Relaxed structures: Fm-3m NaBr(110) on P63/mmc GaSe(0001)

5 cells of NaBr(110) on 10 of GaSe(0001), with [1-1-1] along [5-4-10]; the film is strained by +4.6% and −4.7% in the plane and +0.6% along its normal. The learned potential PET-MAD placed the film on the substrate, for up to three pairs of terminations. DFT then relaxed up to 6 Å on each side of the interface, with the rest of the substrate held and the rest of the film rigid, and the same atoms of each slab alone.

The interface (45 Br, 60 Ga, 45 Na and 60 Se atoms), relaxed in r2SCAN+rVV10:
210
Lattice="-1.8787 9.7623 0 -11.2725 -6.5082 0 0 0 56" pbc="T T F"
Se -11.274 -4.335 7.56
Se -7.516 -4.335 7.56
Se -9.395 -1.081 7.56
Se -5.637 -1.081 7.56
Se -1.88 -1.081 7.56
Se -11.274 2.173 7.56
Se -7.516 2.173 7.56
Se -3.759 2.173 7.56
Se -5.637 5.427 7.56
Se -1.88 5.427 7.56
Ga -9.396 -5.421 8.723
Ga -11.275 -2.167 8.723
Ga -7.517 -2.167 8.723
Ga -3.76 -2.167 8.723
Ga -9.396 1.087 8.723
Ga -5.638 1.087 8.723
Ga -1.881 1.087 8.723
Ga -7.517 4.342 8.723
Ga -3.76 4.341 8.723
Ga -1.881 7.596 8.723
Ga -9.393 -5.424 11.164
Ga -11.271 -2.17 11.164
Ga -7.514 -2.17 11.164
Ga -3.756 -2.17 11.164
Ga -9.393 1.085 11.164
Ga -5.635 1.084 11.164
Ga -1.878 1.085 11.164
Ga -7.514 4.339 11.164
Ga -3.756 4.339 11.164
Ga -1.878 7.593 11.164
Se -11.273 -4.339 12.326
Se -7.515 -4.339 12.326
Se -9.394 -1.085 12.326
Se -5.636 -1.085 12.326
Se -1.879 -1.085 12.326
Se -11.273 2.169 12.326
Se -7.515 2.169 12.326
Se -3.757 2.169 12.326
Se -5.636 5.423 12.326
Se -1.879 5.423 12.326
Se -9.394 -5.423 15.585
Se -11.273 -2.169 15.585
Se -7.515 -2.169 15.585
Se -3.757 -2.169 15.585
Se -9.394 1.085 15.585
Se -5.636 1.085 15.585
Se -1.879 1.085 15.585
Se -7.515 4.339 15.585
Se -3.757 4.339 15.585
Se -1.879 7.593 15.585
Ga -11.273 -4.339 16.745
Ga -7.515 -4.339 16.745
Ga -9.394 -1.085 16.745
Ga -5.636 -1.085 16.745
Ga -1.879 -1.085 16.745
Ga -11.273 2.169 16.745
Ga -7.515 2.169 16.745
Ga -3.757 2.169 16.745
Ga -5.636 5.423 16.745
Ga -1.879 5.423 16.745
Ga -11.273 -4.339 19.178
Ga -7.515 -4.339 19.178
Ga -9.394 -1.085 19.178
Ga -5.636 -1.085 19.178
Ga -1.879 -1.085 19.178
Ga -11.273 2.169 19.178
Ga -7.515 2.169 19.178
Ga -3.757 2.169 19.178
Ga -5.636 5.423 19.178
Ga -1.879 5.423 19.178
Se -9.394 -5.423 20.337
Se -11.273 -2.169 20.337
Se -7.515 -2.169 20.337
Se -3.757 -2.169 20.337
Se -9.394 1.085 20.337
Se -5.636 1.085 20.337
Se -1.879 1.085 20.337
Se -7.515 4.339 20.337
Se -3.757 4.339 20.337
Se -1.879 7.593 20.337
Se -11.273 -4.339 23.597
Se -7.515 -4.339 23.597
Se -9.394 -1.085 23.597
Se -5.636 -1.085 23.597
Se -1.879 -1.085 23.597
Se -11.273 2.169 23.597
Se -7.515 2.169 23.597
Se -3.757 2.169 23.597
Se -5.636 5.423 23.597
Se -1.879 5.423 23.597
Ga -7.522 -2.169 24.74
Ga -9.398 1.082 24.749
Ga -7.516 4.345 24.736
Ga -11.27 -2.17 24.766
Ga -5.627 1.083 24.754
Ga -1.881 1.085 24.754
Ga -11.27 4.337 24.768
Ga -3.759 4.339 24.759
Ga -5.633 7.592 24.77
Ga -1.88 7.594 24.753
Ga -7.503 4.34 27.149
Ga -9.41 -5.431 27.216
Ga -11.296 -2.178 27.207
Ga -7.502 -2.167 27.159
Ga -3.765 -2.162 27.22
Ga -9.394 1.083 27.178
Ga -5.63 1.073 27.183
Ga -1.863 1.078 27.186
Ga -3.744 4.343 27.197
Ga -1.889 7.58 27.181
Se -9.389 -1.09 28.345
Se -5.663 -1.093 28.346
Se -7.506 2.179 28.289
Se -9.376 5.43 28.33
Se -11.276 -4.348 28.367
Se -1.87 -1.078 28.365
Se -11.276 2.145 28.354
Se -3.75 2.171 28.353
Se -5.65 5.405 28.35
Se -1.881 5.43 28.362
Br -4.463 -0.269 31.503
Br -3.78 6.377 31.519
Na -7.349 -3.457 31.584
Br -11.876 -2.509 31.557
Na -9.88 -0.268 31.647
Br -11.142 4.261 31.552
Na -2.577 1.844 31.706
Br -7.903 1.927 31.689
Na -5.797 4.114 31.66
Na -1.873 8.581 31.692
Na -3.369 -1.94 33.533
Na -10.524 -3.952 33.635
Br -8.377 -1.7 33.563
Na -6.251 0.613 33.567
Na -2.224 5.193 33.631
Br -7.352 5.523 33.552
Br -1.26 0.32 33.725
Br -11.467 0.904 33.685
Br -4.247 2.978 33.717
Na -9.461 3.159 33.671
Na -6.91 -2.948 35.765
Br -11.985 -2.625 35.777
Br -4.863 -0.699 35.756
Na -9.909 -0.38 35.763
Na -2.8 1.592 35.801
Br -7.854 1.906 35.763
Na -12.941 2.238 35.803
Na -5.819 4.225 35.768
Br -10.855 4.548 35.774
Br -3.751 6.497 35.754
Na -10.492 -3.934 37.883
Br -8.426 -1.656 37.883
Br -1.287 0.296 37.883
Na -6.359 0.622 37.883
Br -11.432 0.947 37.883
Br -4.293 2.9 37.883
Na -9.365 3.225 37.883
Na -2.226 5.178 37.883
Br -7.299 5.503 37.883
Na -5.232 7.781 37.883
Na -6.923 -2.958 39.978
Br -11.995 -2.632 39.978
Br -4.856 -0.68 39.978
Na -9.929 -0.354 39.978
Na -2.79 1.598 39.978
Br -7.862 1.923 39.978
Na -12.935 2.249 39.978
Na -5.796 4.201 39.978
Br -10.868 4.527 39.978
Br -3.729 6.479 39.978
Na -10.492 -3.934 42.073
Br -8.426 -1.656 42.073
Br -1.287 0.296 42.073
Na -6.359 0.622 42.073
Br -11.432 0.947 42.073
Br -4.293 2.9 42.073
Na -9.365 3.225 42.073
Na -2.226 5.178 42.073
Br -7.299 5.503 42.073
Na -5.232 7.781 42.073
Na -6.926 -2.957 44.157
Br -11.993 -2.632 44.204
Br -4.854 -0.68 44.204
Na -9.932 -0.354 44.157
Na -2.793 1.599 44.157
Br -7.86 1.924 44.204
Na -12.938 2.249 44.157
Na -5.799 4.202 44.157
Br -10.866 4.527 44.204
Br -3.727 6.479 44.204
Br -8.427 -1.653 46.273
Br -1.288 0.299 46.273
Br -11.433 0.95 46.273
Br -4.294 2.902 46.273
Br -7.3 5.506 46.273
Na -10.485 -3.928 46.385
Na -6.352 0.628 46.385
Na -9.358 3.231 46.385
Na -2.219 5.184 46.385
Na -5.225 7.787 46.385
Na -6.921 -2.948 48.249
Na -9.927 -0.345 48.249
Na -2.788 1.608 48.249
Na -12.933 2.259 48.249
Na -5.794 4.211 48.249
Br -11.991 -2.634 48.45
Br -4.852 -0.681 48.45
Br -7.858 1.922 48.45
Br -10.864 4.525 48.45
Br -3.725 6.478 48.45

The strained slab of Fm-3m NaBr(110) alone (45 Br and 45 Na atoms), relaxed in r2SCAN+rVV10:
90
Lattice="-1.8787 9.7623 0 -11.2725 -6.5082 0 0 0 30.24" pbc="T T F"
Br -4.498 -0.283 6.612
Br -11.851 -2.501 6.706
Br -7.869 1.983 6.686
Br -11.165 4.203 6.692
Br -3.811 6.338 6.695
Na -7.414 -3.513 6.901
Na -9.863 -0.205 6.875
Na -2.573 1.824 6.914
Na -5.784 4.101 6.883
Na -1.925 8.523 6.933
Na -3.402 -1.939 8.678
Na -6.256 0.64 8.676
Na -10.543 -3.975 8.795
Br -8.38 -1.669 8.773
Na -9.43 3.127 8.793
Na -2.226 5.178 8.791
Br -7.358 5.498 8.778
Br -1.278 0.306 8.929
Br -11.466 0.906 8.901
Br -4.243 2.955 8.92
Br -4.876 -0.703 10.92
Br -7.848 1.891 10.913
Br -10.847 4.542 10.925
Br -3.754 6.495 10.925
Na -6.913 -2.944 10.96
Br -11.985 -2.634 10.955
Na -9.918 -0.389 10.965
Na -2.817 1.564 10.996
Na -12.951 2.233 10.995
Na -5.812 4.224 10.966
Na -10.494 -3.94 13.061
Br -8.428 -1.662 13.061
Br -1.288 0.29 13.061
Na -6.361 0.615 13.061
Br -11.433 0.941 13.061
Br -4.294 2.893 13.061
Na -9.367 3.219 13.061
Na -2.228 5.171 13.061
Br -7.3 5.497 13.061
Na -5.234 7.774 13.061
Na -6.925 -2.964 15.156
Br -11.997 -2.639 15.156
Br -4.858 -0.686 15.156
Na -9.931 -0.361 15.156
Na -2.791 1.592 15.156
Br -7.864 1.917 15.156
Na -12.937 2.242 15.156
Na -5.797 4.195 15.156
Br -10.87 4.52 15.156
Br -3.731 6.473 15.156
Na -10.494 -3.94 17.251
Br -8.428 -1.662 17.251
Br -1.288 0.29 17.251
Na -6.361 0.615 17.251
Br -11.433 0.941 17.251
Br -4.294 2.893 17.251
Na -9.367 3.219 17.251
Na -2.228 5.171 17.251
Br -7.3 5.497 17.251
Na -5.234 7.774 17.251
Na -6.928 -2.964 19.335
Na -9.934 -0.36 19.335
Na -2.795 1.592 19.335
Na -12.94 2.243 19.335
Na -5.801 4.195 19.335
Br -11.995 -2.638 19.382
Br -4.856 -0.686 19.382
Br -7.862 1.917 19.382
Br -10.867 4.521 19.382
Br -3.728 6.473 19.382
Br -8.429 -1.66 21.452
Br -1.29 0.293 21.452
Br -11.435 0.943 21.452
Br -4.296 2.896 21.452
Br -7.302 5.499 21.452
Na -10.487 -3.934 21.563
Na -6.353 0.621 21.563
Na -9.359 3.225 21.563
Na -2.22 5.177 21.563
Na -5.226 7.78 21.563
Na -6.923 -2.954 23.428
Na -9.929 -0.351 23.428
Na -2.79 1.601 23.428
Na -12.935 2.252 23.428
Na -5.796 4.205 23.428
Br -11.993 -2.64 23.628
Br -4.854 -0.688 23.628
Br -7.86 1.916 23.628
Br -10.866 4.519 23.628
Br -3.727 6.471 23.628
